Relaxed surfaces of VCuS3 (C2221)

Miller indices refer to the conventional cell with roughly a = 15.6 Å, b = 5.5 Å, c = 5.3 Å. A slab's termination, or an adsorbate's site, needn't be the most stable one. Unless it was free, the lattice is the bulk crystal's, which may come from another functional.

A (110) slab (6 Cu, 18 S and 6 V atoms), relaxed in r2SCAN:
30
Lattice="5.3602 0 0 0 8.2779 0 0 0 28.7343" pbc="T T F"
S 1.191 2.026 7.283
S 4.021 7.852 8.031
V 0 1.269 8.818
Cu 2.68 1.336 8.805
S 1.495 5.462 8.963
S 4.175 2.816 9.569
Cu 0 6.944 9.726
V 2.68 7.011 9.7
S 1.338 0.427 10.49
S 3.866 6.256 11.244
S 1.184 3.791 12.389
S 4.019 1.339 13.136
V 5.359 3.031 13.931
Cu 2.679 3.101 13.906
S 1.494 7.226 14.058
S 4.174 4.579 14.677
Cu 5.359 0.426 14.828
V 2.679 0.496 14.804
S 1.339 2.188 15.598
S 3.864 8.014 16.345
S 1.186 5.549 17.49
S 4.018 3.1 18.244
V 0 4.794 19.034
Cu 2.68 4.861 19.009
S 1.495 0.712 19.165
S 4.175 6.343 19.771
Cu 0 2.191 19.929
V 2.68 2.258 19.916
S 1.341 3.953 20.703
S 3.871 1.501 21.451

A (010) slab (8 Cu, 24 S and 8 V atoms), relaxed in r2SCAN:
40
Lattice="5.3602 0 0 0 15.6493 0 0 0 25.269" pbc="T T F"
S 4.02 0 7.282
S 1.192 2.561 7.377
S 1.488 13.089 7.377
V 0 1.343 8.58
Cu 2.681 1.41 8.59
Cu 5.359 14.239 8.59
V 2.68 14.306 8.58
S 4.176 2.56 9.795
S 3.864 13.09 9.795
S 1.34 0 9.884
S 4.02 7.825 9.979
S 1.496 5.261 10.077
S 1.184 10.388 10.077
Cu 0.001 6.411 11.284
V 2.681 6.484 11.281
Cu 2.679 9.238 11.284
V 5.359 9.166 11.281
S 3.867 5.264 12.493
S 4.174 10.385 12.493
S 1.34 7.825 12.583
S 4.02 0 12.687
S 1.187 2.56 12.776
S 1.494 13.089 12.776
V 0.001 1.341 13.988
Cu 2.681 1.414 13.985
Cu 5.359 14.235 13.985
V 2.679 14.308 13.988
S 4.176 2.564 15.192
S 3.865 13.086 15.192
S 1.34 0 15.29
S 4.02 7.825 15.386
S 1.496 5.265 15.474
S 1.184 10.384 15.474
Cu 0.001 6.414 16.679
V 2.68 6.481 16.689
V 0 9.168 16.689
Cu 2.679 9.235 16.679
S 3.872 5.264 17.892
S 4.168 10.385 17.892
S 1.34 7.825 17.988

A (100) slab (4 Cu, 12 S and 4 V atoms), relaxed in r2SCAN:
20
Lattice="5.3602 0 0 0 5.4034 0 0 0 27.5072" pbc="T T F"
S 4.17 1.211 7.284
S 1.19 4.192 7.284
Cu 2.68 0 8.434
V 0 0 8.497
S 1.338 1.301 9.842
S 4.022 4.102 9.842
V 2.68 0 11.183
Cu 0 0 11.255
S 3.866 1.21 12.403
S 1.494 4.193 12.403
S 1.186 1.491 15.104
S 4.175 3.912 15.104
V 0 2.702 16.324
Cu 2.68 2.702 16.252
S 4.018 1.4 17.665
S 1.342 4.003 17.665
V 2.68 2.702 19.01
Cu 0 2.702 19.073
S 1.49 1.49 20.223
S 3.87 3.913 20.223

A (310) slab (6 Cu, 18 S and 6 V atoms), relaxed in r2SCAN:
30
Lattice="5.3602 0 0 0 11.2658 0 0 0 27.432" pbc="T T F"
S 1.189 0.904 7.284
V 5.359 0.928 8.995
Cu 2.679 0.974 8.952
S 4.17 2.643 8.967
S 4.022 10.323 9.059
S 1.338 0.93 10.867
V 2.681 10.328 10.928
S 1.189 4.789 11.032
S 1.495 8.613 10.971
Cu 0.001 10.281 10.981
S 3.867 10.355 12.647
V 5.359 4.817 12.746
Cu 2.679 4.868 12.701
S 4.174 6.535 12.71
S 4.018 2.949 12.815
S 1.338 4.826 14.617
S 1.494 1.24 14.722
Cu 5.359 2.907 14.731
V 2.679 2.958 14.686
S 1.187 8.686 14.785
S 3.869 2.986 16.4
V 0.001 8.713 16.504
Cu 2.681 8.76 16.451
S 4.176 10.428 16.461
S 4.018 6.845 16.565
V 2.679 6.847 18.437
S 1.342 8.717 18.373
S 1.49 5.132 18.465
Cu 5.359 6.801 18.48
S 3.869 6.871 20.148
